Relaxed structures from a DFT study of the aqueous equilibrium [ReO3F(H2O)2] + HF ⇌ [ReO2F2(OH)(H2O)] + H2O

They can include metastable forms and fragments. Learned potentials proposed many of the starting structures.

A dissolved species (2 F, 3 H, 4 O and 1 Re atoms, singlet), relaxed in B3LYP-D4 in a continuum of water:
10
pbc="F F F"
Re 0.025 -0.14 -0.82
F 1.624 0.845 -1.148
F 1.266 -1.144 0.313
O -1.028 1.109 -1.283
O -1.282 -1.056 0.166
O 0.141 -1.117 -2.197
O 0.224 1.153 1.079
H -1.005 -1.862 0.64
H -0.618 1.502 1.417
H 0.654 0.711 1.832

A dissolved species (2 F, 3 H, 4 O and 1 Re atoms, singlet), relaxed in B3LYP-D4 in a continuum of water:
10
pbc="F F F"
Re 0.774 -0.29 -0.096
F 1.629 1.413 -0.119
F -0.104 0.491 -1.66
O 1.082 -0.6 1.545
O 2.01 -1.108 -0.912
O -0.622 -1.54 -0.207
O -0.836 1.101 0.791
H -1.101 -1.599 -1.054
H -1.514 1.398 0.16
H -1.318 0.734 1.552
